Relaxed structures from a DFT study of atomic Cl adsorbed on amorphous SiO2 with 2.1 OSiMe3 and 2.1 OH per nm²

They can include metastable forms and reference structures, such as a clean host or a free molecule. Learned potentials proposed many of the starting structures, and made any amorphous part.

A slab (C9ClH36O60Si32, net moment 1 μB), relaxed in r2SCAN+rVV10 with the first 34 atoms held:
138
Lattice="12.0481 0 0 -0.1842 12.0409 0 0 0 31" pbc="T T F"
H 6.495 8.504 5
H 1.397 2.37 5.221
H 5.891 4.253 5.189
H 11.44 11.547 5.236
O 0.269 11.591 5.618
O 0.771 2.226 5.933
O 8.161 3.645 6.092
H 10.633 4.226 6.212
Si 6.606 3.958 6.436
Si 6.571 8.685 6.449
Si 0.771 0.764 6.654
O 7.192 10.182 6.744
H 2.94 4.14 6.884
Si 9.444 3.98 7.027
O 5.941 2.668 7.147
O 7.549 7.546 7.092
O 5.076 8.57 7.086
O 2.237 0.405 7.21
O 6.488 5.182 7.481
O 9.145 0.083 7.704
O 11.695 0.874 7.784
O 9.067 5.368 7.81
O 3.884 10.753 7.875
O 9.703 2.679 7.951
Si 7.654 6.183 7.968
Si 7.948 10.878 8
Si 3.326 0.06 8.346
Si 10.2 1.178 8.301
Si 4.285 9.267 8.312
O 8.806 9.659 8.647
O 2.967 8.441 8.835
O 6.863 11.426 9.101
O 5.329 9.28 9.562
O 2.308 11.819 9.685
Si 3.017 4.297 8.328
O 3.032 5.894 8.44
O 4.473 1.163 8.662
Si 5.365 2.515 8.665
O 4.383 3.744 8.991
O 1.806 3.604 9.156
O 7.334 6.411 9.544
Si 2.849 7.014 9.558
O 6.538 2.633 9.796
O 10.331 1.082 9.907
O 1.396 6.762 10.237
Si 9.208 9.472 10.209
O 10.703 9.989 10.462
O 11.739 3.246 10.557
O 4.125 7.023 10.572
Si 1.306 3.312 10.672
O 9.006 7.961 10.72
Si 7.105 11.468 10.712
O 9.056 3.163 10.78
Si 10.463 2.338 10.934
Si 4.95 8.398 10.904
Si 7.611 2.446 10.997
Si 7.658 7.091 10.971
Si 2.008 0.29 11.136
O 7.902 0.863 11.095
O 8.199 10.365 11.086
O 1.977 1.924 11.219
O 0.323 11.816 11.35
O 6.394 7.99 11.482
O 1.69 4.577 11.645
Si 1.159 6.124 11.715
O 5.859 11.237 11.718
O 3.95 9.251 11.839
Si 11.412 10.6 11.778
O 7.937 6.081 12.204
O 11.694 6.155 12.306
O 2.753 11.627 12.269
O 10.729 1.817 12.433
O 0.233 9.364 12.351
O 7.138 2.843 12.507
O 1.941 7.195 12.664
O 10.324 11.239 12.807
Si 3.365 10.277 12.944
Si 1.16 8.469 13.336
Si 5.959 11.269 13.369
Si 10.277 0.672 13.485
Si 8.225 6.545 13.75
O 6.169 0.777 13.823
Si 7.349 1.863 13.803
O 8.751 1.075 13.866
Si 11.272 6.532 13.853
O 9.754 7.04 13.853
O 2.282 9.496 13.875
O 4.564 10.683 13.931
H 7.348 9.555 13.951
O 7.237 10.528 13.971
O 7.354 7.847 14.198
H 6.421 7.663 14.416
O 0.146 7.783 14.394
H 4.475 4.192 14.591
H 7.86 4.439 14.613
O 11.163 0.729 14.821
O 11.504 5.256 14.783
O 7.893 5.383 14.81
Cl 4.379 7.083 14.92
O 7.181 2.794 15.12
H 10.555 9.628 15.18
H 1.941 3.619 15.424
H 0.555 2.533 15.527
H 5.599 5.3 15.485
C 4.883 4.463 15.564
H 4.37 1.322 15.707
H 9.098 10.462 15.715
H 1.305 10.93 15.671
C 1.084 3.338 16.042
C 10.143 10.259 15.969
Si 11.104 11.833 16.196
Si 6.018 3.099 16.262
H 4.087 4.665 16.28
Si -0.022 4.81 16.292
H 1.802 6.48 16.491
C 0.863 11.508 16.485
H 1.607 0.401 16.573
C 4.962 1.602 16.578
H 5.591 0.749 16.844
H 9.899 3.65 16.77
H 10.154 9.676 16.894
H 1.465 2.948 16.99
C 0.925 6.205 17.081
H 0.31 7.101 17.189
C 10.489 4.423 17.267
H 9.868 5.32 17.332
H 9.535 1.066 17.384
H 4.285 1.804 17.412
H 1.012 10.939 17.407
H 7.448 4.627 17.538
C 10.565 0.774 17.605
H 11.136 1.684 17.796
C 6.864 3.737 17.776
H 1.268 5.913 18.078
H 7.543 2.989 18.19
H 10.705 4.087 18.283
H 10.556 0.183 18.524
H 6.136 3.998 18.547

A slab (C9ClH36O60Si32, net moment 1 μB), relaxed in r2SCAN+rVV10 with the first 34 atoms held:
138
Lattice="12.0481 0 0 -0.1842 12.0409 0 0 0 31" pbc="T T F"
H 6.495 8.504 5
H 1.397 2.37 5.221
H 5.891 4.253 5.189
H 11.44 11.547 5.236
O 0.269 11.591 5.618
O 0.771 2.226 5.933
O 8.161 3.645 6.092
H 10.633 4.226 6.212
Si 6.606 3.958 6.436
Si 6.571 8.685 6.449
Si 0.771 0.764 6.654
O 7.192 10.182 6.744
H 2.94 4.14 6.884
Si 9.444 3.98 7.027
O 5.941 2.668 7.147
O 7.549 7.546 7.092
O 5.076 8.57 7.086
O 2.237 0.405 7.21
O 6.488 5.182 7.481
O 9.145 0.083 7.704
O 11.695 0.874 7.784
O 9.067 5.368 7.81
O 3.884 10.753 7.875
O 9.703 2.679 7.951
Si 7.654 6.183 7.968
Si 7.948 10.878 8
Si 3.326 0.06 8.346
Si 10.2 1.178 8.301
Si 4.285 9.267 8.312
O 8.806 9.659 8.647
O 2.967 8.441 8.835
O 6.863 11.426 9.101
O 5.329 9.28 9.562
O 2.308 11.819 9.685
Si 3.017 4.294 8.331
O 3.024 5.89 8.455
O 4.473 1.162 8.661
Si 5.367 2.511 8.666
O 4.385 3.741 8.992
O 1.805 3.598 9.158
O 7.315 6.428 9.534
Si 2.859 7.017 9.57
O 6.542 2.614 9.796
O 10.343 1.093 9.907
Si 9.21 9.463 10.206
O 1.42 6.776 10.279
O 10.702 9.987 10.457
O 11.742 3.261 10.579
O 4.144 7.026 10.574
Si 1.311 3.314 10.678
O 9.012 7.95 10.71
Si 7.11 11.459 10.711
O 9.05 3.156 10.801
Si 10.465 2.345 10.94
Si 4.961 8.404 10.91
Si 7.608 2.424 11.003
Si 7.655 7.093 10.963
Si 2.007 0.289 11.135
O 7.929 0.845 11.086
O 8.197 10.349 11.087
O 1.972 1.921 11.221
O 0.324 11.808 11.356
O 6.408 8.009 11.494
O 1.726 4.57 11.649
O 5.868 11.236 11.726
Si 1.198 6.116 11.751
O 3.949 9.251 11.841
Si 11.417 10.587 11.773
O 7.926 6.045 12.156
O 0.244 9.347 12.332
O 2.755 11.63 12.266
O 10.737 1.804 12.434
O 11.741 6.132 12.351
O 7.102 2.783 12.505
O 1.974 7.188 12.713
O 10.325 11.223 12.81
Si 3.36 10.28 12.942
Si 1.166 8.472 13.341
Si 5.964 11.22 13.377
Si 10.269 0.662 13.471
Si 8.32 6.366 13.707
Si 7.341 1.854 13.835
O 9.773 7.084 13.769
H 7.206 9.397 13.82
O 6.226 0.7 13.888
O 8.762 1.077 13.897
H 4.327 3.614 13.852
Si 11.28 6.548 13.877
O 2.272 9.514 13.879
O 7.202 10.362 13.941
O 4.553 10.676 13.934
H 5.299 5.063 14.126
O 7.226 7.443 14.28
O 0.145 7.815 14.408
C 4.712 4.286 14.623
O 8.499 5.038 14.578
H 7.885 4.297 14.685
O 11.168 0.682 14.815
O 11.509 5.308 14.851
O 7.11 2.81 15.117
H 3.855 4.782 15.088
H 7.435 7.695 15.197
H 10.544 9.554 15.306
H 0.479 2.614 15.677
H 9.042 10.487 15.671
H 4.415 1.272 15.814
H 1.868 3.685 15.841
H 1.213 10.846 15.785
Si 5.72 3.375 15.894
C 10.054 10.238 15.997
Si 11.052 11.869 16.22
C 0.918 3.397 16.3
Si 11.816 4.858 16.415
C 4.793 1.927 16.601
C 0.769 11.448 16.58
H 1.54 0.326 16.673
H 9.675 3.64 16.686
H 6.893 5.351 16.807
H 1.508 6.583 16.821
Cl 8.728 8.046 17.024
H 10.084 9.867 17.033
H 3.941 2.28 17.189
C 10.208 4.418 17.235
C 6.333 4.512 17.227
H 9.375 1.037 17.29
H 5.428 1.33 17.259
H 1.137 2.975 17.285
H 9.561 5.298 17.266
C 0.58 6.275 17.309
H -0.085 7.142 17.34
H 0.856 10.89 17.515
C 10.4 0.783 17.569
H 10.934 1.715 17.763
H 5.496 4.919 17.8
H 6.994 3.989 17.923
H 10.364 4.077 18.263
H 0.815 5.998 18.34
H 10.37 0.204 18.495

A slab (C9ClH36O60Si32, net moment 1 μB), relaxed in r2SCAN+rVV10 with the first 34 atoms held:
138
Lattice="12.0481 0 0 -0.1842 12.0409 0 0 0 31" pbc="T T F"
H 6.495 8.504 5
H 1.397 2.37 5.221
H 5.891 4.253 5.189
H 11.44 11.547 5.236
O 0.269 11.591 5.618
O 0.771 2.226 5.933
O 8.161 3.645 6.092
H 10.633 4.226 6.212
Si 6.606 3.958 6.436
Si 6.571 8.685 6.449
Si 0.771 0.764 6.654
O 7.192 10.182 6.744
H 2.94 4.14 6.884
Si 9.444 3.98 7.027
O 5.941 2.668 7.147
O 7.549 7.546 7.092
O 5.076 8.57 7.086
O 2.237 0.405 7.21
O 6.488 5.182 7.481
O 9.145 0.083 7.704
O 11.695 0.874 7.784
O 9.067 5.368 7.81
O 3.884 10.753 7.875
O 9.703 2.679 7.951
Si 7.654 6.183 7.968
Si 7.948 10.878 8
Si 3.326 0.06 8.346
Si 10.2 1.178 8.301
Si 4.285 9.267 8.312
O 8.806 9.659 8.647
O 2.967 8.441 8.835
O 6.863 11.426 9.101
O 5.329 9.28 9.562
O 2.308 11.819 9.685
Si 3.009 4.293 8.331
O 3.022 5.89 8.447
O 4.476 1.161 8.662
Si 5.364 2.515 8.666
O 4.377 3.74 8.991
O 1.798 3.599 9.159
O 7.324 6.43 9.533
Si 2.857 7.015 9.563
O 6.534 2.629 9.802
O 10.332 1.087 9.908
Si 9.204 9.47 10.21
O 1.412 6.785 10.257
O 10.69 10.006 10.463
O 11.735 3.239 10.58
O 4.144 7.018 10.565
Si 1.302 3.311 10.68
O 9.005 7.963 10.724
Si 7.1 11.476 10.7
O 9.046 3.157 10.812
Si 4.964 8.392 10.907
Si 10.456 2.333 10.951
Si 7.601 2.435 11.009
Si 7.663 7.076 10.971
Si 2.014 0.29 11.14
O 7.922 0.855 11.068
O 8.187 10.362 11.103
O 1.982 1.924 11.222
O 0.323 11.824 11.359
O 6.41 7.992 11.497
O 1.685 4.583 11.642
Si 1.158 6.132 11.725
O 5.846 11.264 11.698
O 3.954 9.24 11.84
Si 11.427 10.594 11.774
O 7.951 6.019 12.145
O 11.686 6.194 12.28
O 0.267 9.355 12.302
O 2.759 11.614 12.267
O 10.72 1.797 12.448
O 7.092 2.768 12.52
O 1.951 7.175 12.704
O 10.334 11.211 12.825
Si 3.352 10.256 12.946
Si 1.153 8.465 13.334
H 7.966 10.291 13.334
Si 5.934 11.219 13.343
Si 10.271 0.653 13.498
Si 8.276 6.333 13.729
O 8.706 0.954 13.811
Si 7.331 1.803 13.822
Si 11.237 6.559 13.832
O 9.719 7.08 13.791
O 7.14 10.247 13.835
O 6.17 0.691 13.886
O 2.268 9.494 13.882
O 4.561 10.637 13.934
H 2.06 3.73 14.196
H 7.04 8.193 14.155
O 7.135 7.262 14.395
O 0.106 7.818 14.373
H 0.794 2.542 14.55
H 4.594 4.166 14.51
H 7.874 4.242 14.628
O 8.48 4.99 14.571
O 11.497 5.296 14.759
O 11.086 0.727 14.871
C 1.451 3.295 14.992
O 7.196 2.717 15.141
H 10.831 9.65 15.198
H 5.556 5.427 15.299
C 4.993 4.505 15.47
H 9.189 10.183 15.572
H 2.119 2.788 15.693
H 2.246 6.334 15.848
H 4.338 1.323 15.861
Si 0.463 4.601 15.875
C 10.222 10.176 15.932
H 4.146 4.745 16.116
Si 6.044 3.204 16.254
H 1.186 11.422 16.325
Si 10.819 11.899 16.303
C 4.991 1.694 16.649
C 1.567 5.915 16.595
H 10.623 3.278 16.669
H 10.234 9.579 16.849
H 8.832 0.875 16.87
H 0.98 6.739 17.007
C 0.486 11.917 17.005
H 1.025 0.896 17.168
H 5.467 0.868 17.176
C 11.392 3.875 17.163
C 9.742 0.643 17.431
H 4.275 2.222 17.448
H 2.173 5.496 17.403
H 7.622 4.598 17.489
H 10.889 4.66 17.733
C 6.962 3.768 17.752
H 10.089 1.56 17.906
H 11.935 3.238 17.865
H 0.53 11.396 17.964
H 7.576 2.967 18.169
H 9.287 11.977 18.219
H 6.271 4.11 18.526
Cl 3.098 2.712 18.56

A slab (C9ClH36O60Si32, net moment 1 μB), relaxed in r2SCAN+rVV10 with the first 34 atoms held:
138
Lattice="12.0481 0 0 -0.1842 12.0409 0 0 0 31" pbc="T T F"
H 6.495 8.504 5
H 1.397 2.37 5.221
H 5.891 4.253 5.189
H 11.44 11.547 5.236
O 0.269 11.591 5.618
O 0.771 2.226 5.933
O 8.161 3.645 6.092
H 10.633 4.226 6.212
Si 6.606 3.958 6.436
Si 6.571 8.685 6.449
Si 0.771 0.764 6.654
O 7.192 10.182 6.744
H 2.94 4.14 6.884
Si 9.444 3.98 7.027
O 5.941 2.668 7.147
O 7.549 7.546 7.092
O 5.076 8.57 7.086
O 2.237 0.405 7.21
O 6.488 5.182 7.481
O 9.145 0.083 7.704
O 11.695 0.874 7.784
O 9.067 5.368 7.81
O 3.884 10.753 7.875
O 9.703 2.679 7.951
Si 7.654 6.183 7.968
Si 7.948 10.878 8
Si 3.326 0.06 8.346
Si 10.2 1.178 8.301
Si 4.285 9.267 8.312
O 8.806 9.659 8.647
O 2.967 8.441 8.835
O 6.863 11.426 9.101
O 5.329 9.28 9.562
O 2.308 11.819 9.685
Si 3.014 4.298 8.33
O 3.028 5.894 8.452
O 4.473 1.162 8.661
Si 5.365 2.514 8.668
O 4.379 3.741 8.99
O 1.799 3.612 9.159
O 7.319 6.429 9.532
Si 2.858 7.018 9.568
O 6.525 2.621 9.815
O 10.323 1.085 9.907
Si 9.209 9.467 10.207
O 1.412 6.783 10.263
O 10.696 10.003 10.464
O 11.724 3.25 10.552
O 4.14 7.026 10.576
Si 1.29 3.319 10.671
O 9.014 7.955 10.709
Si 7.111 11.459 10.709
O 9.034 3.158 10.793
Si 10.446 2.345 10.931
Si 4.966 8.399 10.91
Si 7.594 2.431 11.022
Si 7.667 7.082 10.965
Si 1.997 0.299 11.128
O 7.904 0.85 11.099
O 8.208 10.363 11.088
O 1.969 1.933 11.215
O 0.304 11.843 11.332
O 6.413 7.995 11.495
O 1.661 4.58 11.652
Si 1.147 6.13 11.728
O 5.867 11.206 11.717
O 3.955 9.246 11.846
Si 11.422 10.61 11.768
O 7.955 6.027 12.143
O 11.672 6.202 12.286
O 0.276 9.38 12.3
O 2.723 11.618 12.264
O 10.72 1.821 12.429
O 7.121 2.788 12.537
O 1.934 7.174 12.712
Si 3.345 10.273 12.937
O 10.366 11.237 12.852
Si 1.147 8.475 13.326
Si 5.939 11.217 13.358
Si 10.288 0.686 13.488
Si 8.246 6.358 13.727
Si 11.223 6.582 13.827
O 9.704 7.086 13.812
O 6.222 0.692 13.87
O 8.763 1.037 13.898
Si 7.35 1.836 13.853
O 2.274 9.487 13.878
O 7.138 10.245 13.85
O 4.525 10.702 13.931
H 7.026 8.23 14.008
O 7.122 7.331 14.355
O 0.083 7.852 14.37
O 8.416 5.027 14.595
H 7.767 4.318 14.705
O 11.192 0.787 14.822
O 11.52 5.322 14.758
H 7.393 10.367 14.784
O 7.125 2.755 15.154
H 10.376 9.809 15.16
H 4.91 4.848 15.309
H 4.11 1.824 15.369
H 0.771 2.711 15.428
H 1.488 11.008 15.415
H 2.062 3.906 15.571
C 1.169 3.507 16.061
C 10.476 10.322 16.116
H 1.862 0.556 16.179
C 1.153 11.638 16.236
Si 11.373 11.985 16.182
C 4.659 1.731 16.308
C 5.399 4.696 16.275
Si 11.953 4.855 16.283
H 5.009 0.7 16.387
Si 6.048 2.962 16.429
H 6.186 5.447 16.361
H 9.401 10.759 16.404
H 9.938 3.465 16.581
H 1.549 6.67 16.684
H 10.742 9.616 16.902
Cl 7.749 10.884 16.855
H 1.482 3.073 17.014
H 3.957 1.912 17.128
C 10.403 4.284 17.134
H 4.658 4.898 17.053
H 9.68 5.104 17.158
C 0.659 6.295 17.195
H 1.424 11.151 17.175
H -0.047 7.125 17.282
H 9.943 1.131 17.619
C 10.994 0.847 17.693
H 11.58 1.752 17.854
H 7.404 1.69 18.046
C 7.012 2.709 17.995
H 7.853 3.402 18.061
H 10.584 3.954 18.159
H 0.951 5.998 18.206
H 11.108 0.209 18.574
H 6.377 2.866 18.87

A slab (C9ClH36O60Si32, net moment 1 μB), relaxed in r2SCAN+rVV10 with the first 34 atoms held:
138
Lattice="12.0481 0 0 -0.1842 12.0409 0 0 0 31" pbc="T T F"
H 6.495 8.504 5
H 1.397 2.37 5.221
H 5.891 4.253 5.189
H 11.44 11.547 5.236
O 0.269 11.591 5.618
O 0.771 2.226 5.933
O 8.161 3.645 6.092
H 10.633 4.226 6.212
Si 6.606 3.958 6.436
Si 6.571 8.685 6.449
Si 0.771 0.764 6.654
O 7.192 10.182 6.744
H 2.94 4.14 6.884
Si 9.444 3.98 7.027
O 5.941 2.668 7.147
O 7.549 7.546 7.092
O 5.076 8.57 7.086
O 2.237 0.405 7.21
O 6.488 5.182 7.481
O 9.145 0.083 7.704
O 11.695 0.874 7.784
O 9.067 5.368 7.81
O 3.884 10.753 7.875
O 9.703 2.679 7.951
Si 7.654 6.183 7.968
Si 7.948 10.878 8
Si 3.326 0.06 8.346
Si 10.2 1.178 8.301
Si 4.285 9.267 8.312
O 8.806 9.659 8.647
O 2.967 8.441 8.835
O 6.863 11.426 9.101
O 5.329 9.28 9.562
O 2.308 11.819 9.685
Si 3.012 4.295 8.331
O 3.014 5.891 8.457
O 4.473 1.162 8.661
Si 5.364 2.514 8.666
O 4.38 3.743 8.99
O 1.801 3.6 9.16
O 7.318 6.441 9.528
Si 2.855 7.019 9.571
O 6.537 2.621 9.797
O 10.339 1.093 9.906
Si 9.204 9.472 10.21
O 1.414 6.791 10.279
O 10.686 10.017 10.465
O 11.736 3.255 10.574
O 4.144 7.022 10.571
Si 1.304 3.315 10.678
O 9.01 7.964 10.724
Si 7.102 11.477 10.701
O 9.044 3.162 10.8
Si 10.456 2.345 10.942
Si 4.969 8.394 10.911
Si 7.603 2.431 11.005
Si 7.669 7.075 10.967
Si 2.014 0.293 11.14
O 7.935 0.852 11.065
O 8.181 10.355 11.104
O 1.982 1.929 11.223
O 0.324 11.831 11.363
O 6.412 7.981 11.508
O 1.696 4.582 11.648
Si 1.168 6.13 11.745
O 5.852 11.265 11.704
O 3.961 9.242 11.846
Si 11.42 10.607 11.778
O 7.97 5.993 12.111
O 11.705 6.163 12.332
O 0.263 9.363 12.296
O 2.765 11.622 12.264
O 10.726 1.809 12.434
O 7.085 2.763 12.507
O 1.947 7.184 12.727
O 10.329 11.226 12.83
Si 3.36 10.268 12.947
Si 1.148 8.487 13.335
H 7.96 10.253 13.333
Si 5.947 11.222 13.351
Si 10.277 0.677 13.494
Si 8.32 6.193 13.703
O 8.723 1 13.837
Si 7.332 1.828 13.832
H 4.428 3.472 13.803
O 9.715 7.03 13.797
O 7.142 10.242 13.847
O 6.19 0.693 13.887
Si 11.247 6.573 13.869
O 2.268 9.51 13.88
O 4.566 10.648 13.937
H 1.859 3.548 14.04
H 5.361 4.957 14.055
H 6.96 7.919 14.219
O 8.648 4.8 14.406
O 0.092 7.855 14.38
O 7.134 7 14.455
C 4.768 4.187 14.556
H 8.018 4.134 14.728
O 11.136 0.76 14.838
H 0.618 2.509 14.76
O 11.554 5.343 14.85
C 1.394 3.244 14.98
H 3.887 4.678 14.971
O 7.147 2.753 15.138
H 2.424 6.407 15.481
H 2.157 2.76 15.594
H 11.059 9.766 15.643
H 9.358 10.241 15.678
Si 0.66 4.71 15.824
H 4.469 1.243 15.938
Si 5.759 3.361 15.896
C 10.319 10.352 16.191
C 1.874 6.01 16.338
Si 10.974 0.102 16.369
H 1.183 11.876 16.58
C 4.856 1.941 16.683
H 6.845 5.438 16.681
H 8.642 0.758 16.826
H 9.479 5.927 16.752
H 1.357 6.84 16.822
H 8.775 7.657 16.815
H 2.597 5.599 17.046
C 0.582 0.291 17.187
H 9.743 2.093 17.185
C 6.375 4.573 17.153
C 9.445 6.906 17.205
H 10.208 9.894 17.177
C 9.615 1.012 17.254
H 0.832 1.342 17.339
H 4.015 2.303 17.28
H 5.517 1.385 17.354
Cl 11.761 4.074 17.552
H 7.105 4.112 17.822
H 5.548 4.942 17.766
H 10.066 7.122 18.061
H 0.405 11.843 18.164
H 9.592 0.743 18.313

A slab (C9ClH36O60Si32, net moment 1 μB), relaxed in r2SCAN+rVV10 with the first 34 atoms held:
138
Lattice="12.0481 0 0 -0.1842 12.0409 0 0 0 31" pbc="T T F"
H 6.495 8.504 5
H 1.397 2.37 5.221
H 5.891 4.253 5.189
H 11.44 11.547 5.236
O 0.269 11.591 5.618
O 0.771 2.226 5.933
O 8.161 3.645 6.092
H 10.633 4.226 6.212
Si 6.606 3.958 6.436
Si 6.571 8.685 6.449
Si 0.771 0.764 6.654
O 7.192 10.182 6.744
H 2.94 4.14 6.884
Si 9.444 3.98 7.027
O 5.941 2.668 7.147
O 7.549 7.546 7.092
O 5.076 8.57 7.086
O 2.237 0.405 7.21
O 6.488 5.182 7.481
O 9.145 0.083 7.704
O 11.695 0.874 7.784
O 9.067 5.368 7.81
O 3.884 10.753 7.875
O 9.703 2.679 7.951
Si 7.654 6.183 7.968
Si 7.948 10.878 8
Si 3.326 0.06 8.346
Si 10.2 1.178 8.301
Si 4.285 9.267 8.312
O 8.806 9.659 8.647
O 2.967 8.441 8.835
O 6.863 11.426 9.101
O 5.329 9.28 9.562
O 2.308 11.819 9.685
Si 3.018 4.297 8.331
O 3.026 5.894 8.452
O 4.473 1.161 8.66
Si 5.365 2.512 8.666
O 4.386 3.743 8.991
O 1.808 3.605 9.162
O 7.316 6.439 9.527
Si 2.856 7.017 9.57
O 6.539 2.609 9.796
O 10.341 1.093 9.907
Si 9.203 9.472 10.211
O 1.413 6.777 10.27
O 10.682 10.02 10.479
O 11.738 3.259 10.562
O 4.142 7.024 10.573
Si 1.306 3.318 10.68
O 9.009 7.963 10.72
Si 7.103 11.477 10.701
O 9.044 3.164 10.787
Si 10.459 2.352 10.934
Si 4.965 8.396 10.911
Si 7.608 2.429 11.003
Si 7.663 7.081 10.963
Si 2.013 0.292 11.14
O 7.941 0.848 11.079
O 8.178 10.352 11.103
O 1.975 1.926 11.22
O 0.326 11.822 11.377
O 6.411 7.99 11.503
O 1.694 4.58 11.654
Si 1.169 6.128 11.744
O 5.848 11.268 11.697
O 3.961 9.247 11.846
Si 11.406 10.613 11.798
O 7.957 6.006 12.117
O 11.699 6.155 12.322
O 2.771 11.628 12.263
O 10.723 1.832 12.433
O 0.218 9.365 12.353
O 7.1 2.774 12.504
O 1.937 7.199 12.707
O 10.306 11.256 12.831
Si 3.36 10.272 12.947
H 7.961 10.25 13.315
Si 5.95 11.223 13.344
Si 1.145 8.48 13.357
Si 10.287 0.709 13.505
H 4.291 3.267 13.649
Si 8.29 6.257 13.704
Si 7.333 1.853 13.84
H 5.204 4.779 13.755
Si 11.23 6.567 13.845
O 9.705 7.065 13.786
O 7.146 10.239 13.833
O 6.219 0.691 13.878
O 8.753 1.071 13.904
O 2.261 9.522 13.873
O 4.568 10.658 13.934
H 6.973 8.033 14.201
C 4.618 4.057 14.331
O 7.123 7.107 14.432
O 0.093 7.822 14.396
O 8.57 4.877 14.457
H 7.913 4.214 14.725
H 3.732 4.586 14.692
O 11.194 0.77 14.825
O 11.485 5.319 14.817
O 7.067 2.797 15.123
H 10.565 9.676 15.212
H 0.571 2.681 15.746
H 1.316 10.974 15.727
Si 5.601 3.382 15.758
H 9.105 10.514 15.752
H 4.443 1.195 15.884
H 1.869 3.862 15.956
C 10.153 10.316 15.994
Si 11.116 11.894 16.219
Cl 2.993 6.976 16.263
C 0.923 3.505 16.371
Si 11.734 4.88 16.376
H 6.558 5.552 16.458
C 0.87 11.57 16.526
H 1.618 0.462 16.6
C 4.73 1.971 16.596
H 9.653 3.623 16.652
H 1.407 6.489 16.721
H 10.164 9.742 16.925
C 6.091 4.702 16.962
H 3.821 2.331 17.086
C 10.116 4.452 17.192
H 9.428 5.298 17.153
H 11.907 7.309 17.183
C 0.384 6.362 17.3
H 9.509 1.105 17.378
H 5.359 1.511 17.362
H 1.118 3.121 17.375
H 5.207 5.081 17.48
H 1.014 11.02 17.459
C 10.544 0.836 17.607
H 6.788 4.315 17.709
H 11.094 1.757 17.801
H 10.26 4.159 18.234
H 0.637 6.189 18.346
H 10.538 0.25 18.529

A slab (C9ClH36O60Si32, net moment 1 μB), relaxed in r2SCAN+rVV10 with the first 34 atoms held:
138
Lattice="12.0481 0 0 -0.1842 12.0409 0 0 0 31" pbc="T T F"
H 6.495 8.504 5
H 1.397 2.37 5.221
H 5.891 4.253 5.189
H 11.44 11.547 5.236
O 0.269 11.591 5.618
O 0.771 2.226 5.933
O 8.161 3.645 6.092
H 10.633 4.226 6.212
Si 6.606 3.958 6.436
Si 6.571 8.685 6.449
Si 0.771 0.764 6.654
O 7.192 10.182 6.744
H 2.94 4.14 6.884
Si 9.444 3.98 7.027
O 5.941 2.668 7.147
O 7.549 7.546 7.092
O 5.076 8.57 7.086
O 2.237 0.405 7.21
O 6.488 5.182 7.481
O 9.145 0.083 7.704
O 11.695 0.874 7.784
O 9.067 5.368 7.81
O 3.884 10.753 7.875
O 9.703 2.679 7.951
Si 7.654 6.183 7.968
Si 7.948 10.878 8
Si 3.326 0.06 8.346
Si 10.2 1.178 8.301
Si 4.285 9.267 8.312
O 8.806 9.659 8.647
O 2.967 8.441 8.835
O 6.863 11.426 9.101
O 5.329 9.28 9.562
O 2.308 11.819 9.685
Si 3.011 4.296 8.331
O 3.012 5.892 8.458
O 4.473 1.163 8.661
Si 5.364 2.515 8.666
O 4.38 3.743 8.99
O 1.8 3.601 9.16
O 7.318 6.441 9.528
Si 2.855 7.02 9.572
O 6.537 2.623 9.796
O 10.34 1.093 9.906
Si 9.203 9.472 10.21
O 1.414 6.792 10.281
O 10.686 10.016 10.464
O 11.736 3.255 10.575
O 4.143 7.023 10.572
Si 1.303 3.315 10.679
O 9.009 7.964 10.724
Si 7.102 11.477 10.701
O 9.044 3.162 10.801
Si 10.457 2.345 10.942
Si 4.968 8.395 10.911
Si 7.603 2.432 11.005
Si 7.668 7.076 10.967
Si 2.014 0.294 11.139
O 7.935 0.853 11.062
O 8.182 10.357 11.104
O 1.982 1.929 11.223
O 0.324 11.831 11.36
O 6.411 7.983 11.508
O 1.695 4.582 11.649
Si 1.167 6.131 11.747
O 5.852 11.267 11.704
O 3.959 9.243 11.846
Si 11.422 10.606 11.776
O 7.967 5.995 12.113
O 11.703 6.165 12.333
O 0.267 9.363 12.292
O 2.763 11.622 12.264
O 10.728 1.808 12.434
O 7.085 2.763 12.507
O 1.947 7.182 12.73
O 10.332 11.224 12.831
Si 3.359 10.268 12.947
Si 1.149 8.488 13.335
H 7.958 10.253 13.33
Si 5.946 11.223 13.351
Si 10.277 0.675 13.492
Si 8.315 6.205 13.704
O 8.722 0.996 13.83
Si 7.333 1.827 13.83
O 9.711 7.041 13.793
O 7.142 10.24 13.845
O 6.19 0.693 13.889
H 4.436 3.529 13.867
Si 11.242 6.579 13.867
O 2.268 9.511 13.881
O 4.566 10.648 13.936
H 1.857 3.57 14.069
H 5.354 5.014 14.172
H 6.962 7.94 14.215
O 8.64 4.817 14.418
O 0.089 7.859 14.379
O 7.13 7.02 14.45
C 4.776 4.217 14.646
H 8.012 4.141 14.72
O 11.128 0.761 14.841
H 0.615 2.52 14.77
O 11.54 5.35 14.851
C 1.384 3.259 15.003
O 7.157 2.753 15.136
H 3.892 4.678 15.09
H 2.396 6.417 15.533
H 2.144 2.778 15.623
H 11.036 9.772 15.655
H 9.336 10.248 15.674
Si 0.63 4.717 15.843
H 4.487 1.236 15.942
Si 5.79 3.345 15.939
C 10.291 10.36 16.195
Si 10.945 0.11 16.373
C 1.829 6.022 16.38
H 1.15 11.883 16.619
C 4.891 1.908 16.701
H 9.483 5.959 16.743
H 8.604 0.751 16.811
H 6.926 5.38 16.759
H 1.299 6.853 16.849
H 8.746 7.675 16.809
H 9.688 2.105 17.148
H 2.539 5.617 17.105
C 0.541 0.303 17.213
C 9.572 1.024 17.238
C 6.442 4.515 17.218
C 9.406 6.925 17.218
H 10.171 9.904 17.181
H 5.558 1.329 17.344
H 4.063 2.26 17.321
H 0.789 1.355 17.363
Cl 11.704 4.072 17.552
H 5.631 4.888 17.849
H 7.171 4.024 17.867
H 9.972 7.13 18.114
H 0.35 11.86 18.193
H 9.55 0.773 18.302
